Relaxed point defects in Ti5Sb3 (P63/mcm)

Each is one defect in a periodic cell, named by the atoms that it adds and removes. Nearby atoms may have rearranged, and its site needn't be the most stable one. Unless it was free, the lattice is the bulk crystal's, which may come from another functional.

One Ti vacancy (Sb18Ti29, net moment 6.6 μB), relaxed in r2SCAN:
47
Lattice="8.0421 0 -5.4252 -4.021 6.9646 -5.4252 4.021 6.9646 5.4252" pbc="T T T"
Sb 6.468 2.713 -6.77
Sb -1.016 6.965 -6.804
Ti 1.911 6.965 -6.757
Sb 6.468 11.216 -6.77
Ti 5.015 5.213 -6.715
Ti 5.015 8.716 -6.715
Ti 4.012 2.339 -5.421
Ti 8.054 4.63 -5.389
Ti 8.054 9.3 -5.389
Ti 4.012 11.59 -5.421
Ti 6.944 1.831 -4.084
Sb 1.527 2.685 -4.083
Ti 2.96 5.204 -4.08
Sb 0.839 6.965 -4.074
Sb 9.03 6.965 -4.081
Ti 2.96 8.725 -4.08
Sb 1.527 11.245 -4.083
Ti 6.944 12.098 -4.084
Sb 5.541 4.319 -4.044
Ti 6.142 6.965 -4.017
Sb 5.541 9.611 -4.044
Ti 4 2.317 -2.722
Ti 0.007 4.633 -2.684
Ti 8.057 4.617 -2.738
Ti 0.007 9.297 -2.684
Ti 8.057 9.312 -2.738
Ti 4 11.612 -2.722
Ti 0.994 1.814 -1.41
Sb 6.478 2.667 -1.369
Ti 1.927 6.965 -1.418
Sb 7.174 6.965 -1.37
Sb 6.478 11.263 -1.369
Ti 0.994 12.116 -1.41
Sb 2.476 4.296 -1.344
Ti 5.068 5.201 -1.339
Sb -0.968 6.965 -1.32
Ti 10.097 6.965 -1.342
Ti 5.068 8.728 -1.339
Sb 2.476 9.633 -1.344
Ti 4.01 2.326 -0.02
Ti 4.01 11.603 -0.02
Ti 6.075 6.965 1.275
Sb 1.54 2.417 1.363
Ti 2.927 5.06 1.388
Sb 8.963 6.965 1.362
Ti 2.927 8.869 1.388
Sb 1.54 11.512 1.363

One Sb vacancy (Sb17Ti30, net moment 5.6 μB), relaxed in r2SCAN:
47
Lattice="8.0421 0 -5.4252 -4.021 6.9646 -5.4252 4.021 6.9646 5.4252" pbc="T T T"
Sb 6.436 2.691 -6.751
Sb 6.436 11.239 -6.751
Ti 5.039 5.215 -6.678
Ti 5.039 8.715 -6.678
Sb -0.947 6.965 -6.528
Ti 1.887 6.965 -6.538
Ti 7.977 4.63 -5.365
Ti 7.977 9.3 -5.365
Ti 6.118 6.965 -4.241
Ti 6.925 1.867 -4.091
Sb 1.537 2.675 -4.063
Sb 8.982 6.965 -4.093
Sb 1.537 11.255 -4.063
Ti 6.925 12.062 -4.091
Sb 5.427 4.341 -4.001
Ti 2.777 5.4 -4.031
Ti 0.588 6.965 -4.043
Ti 2.777 8.529 -4.031
Sb 5.427 9.589 -4.001
Ti 3.973 2.3 -2.675
Ti -0.012 4.554 -2.682
Ti 8.014 4.633 -2.726
Ti 8.014 9.297 -2.726
Ti -0.012 9.375 -2.682
Ti 3.973 11.63 -2.675
Sb -0.913 6.965 -1.556
Ti 1.911 6.965 -1.548
Ti 0.976 1.753 -1.432
Sb 6.488 2.656 -1.36
Sb 7.058 6.965 -1.355
Sb 6.488 11.273 -1.36
Ti 0.976 12.177 -1.432
Sb 2.42 4.288 -1.303
Ti 5.002 5.169 -1.286
Ti 9.955 6.965 -1.312
Ti 5.002 8.76 -1.286
Sb 2.42 9.642 -1.303
Ti 4.018 2.396 0.016
Ti 8.019 4.663 0.022
Ti 8.019 9.266 0.022
Ti 4.018 11.533 0.016
Sb 1.517 2.434 1.376
Ti 2.923 5.093 1.419
Sb 8.969 6.965 1.435
Ti 2.923 8.836 1.419
Sb 1.517 11.495 1.376
Ti 6.095 6.965 1.507
